Relaxed crystal structures

FeTcF6 (R-3), relaxed in r2SCAN:
{"group": "R-3", "cell": {"a": 5.09, "c": 13.959}, "sites": [["Fe", "3a", 0, 0, 0], ["Tc", "3b", 0, 0, 0.5], ["F", "18f", 0.0072, 0.3718, 0.2481]]}

NiZrF6 (R-3), relaxed in r2SCAN:
{"group": "R-3", "cell": {"a": 5.326, "c": 13.942}, "sites": [["Ni", "3a", 0, 0, 0], ["Zr", "3b", 0, 0, 0.5], ["F", "18f", -0.0029, 0.3962, 0.2503]]}

NiTiF6 (R-3), relaxed in r2SCAN:
{"group": "R-3", "cell": {"a": 5.088, "c": 13.413}, "sites": [["Ni", "3a", 0, 0, 0], ["Ti", "3b", 0, 0, 0.5], ["F", "18f", 0.0106, 0.3953, 0.2474]]}

FeScF6 (R-3), relaxed in r2SCAN:
{"group": "R-3", "cell": {"a": 5.311, "c": 13.718}, "sites": [["Sc", "3a", 0, 0, 0], ["Fe", "3b", 0, 0, 0.5], ["F", "18f", 0.0079, 0.4114, 0.2481]]}

LuScF6 (Fm-3m), relaxed in r2SCAN:
{"group": "Fm-3m", "cell": {"a": 8.295}, "sites": [["Lu", "4a", 0, 0, 0], ["Sc", "4b", 0.5, 0.5, 0.5], ["F", "24e", 0.257, 0, 0]]}

TlScF6 (R-3), relaxed in r2SCAN:
{"group": "R-3", "cell": {"a": 5.366, "c": 14.713}, "sites": [["Sc", "3a", 0, 0, 0], ["Tl", "3b", 0, 0, 0.5], ["F", "18f", -0.0132, 0.3655, 0.2533]]}

TaReO6 (R-3), relaxed in r2SCAN:
{"group": "R-3", "cell": {"a": 5.27, "c": 13.23}, "sites": [["Ta", "3a", 0, 0, 0], ["Re", "3b", 0, 0, 0.5], ["O", "18f", 0.01, 0.4392, 0.2475]]}

MnHfF6 (R-3), relaxed in r2SCAN:
{"group": "R-3", "cell": {"a": 5.577, "c": 14.282}, "sites": [["Mn", "3a", 0, 0, 0], ["Hf", "3b", 0, 0, 0.5], ["F", "18f", 0.0084, 0.4223, 0.2477]]}
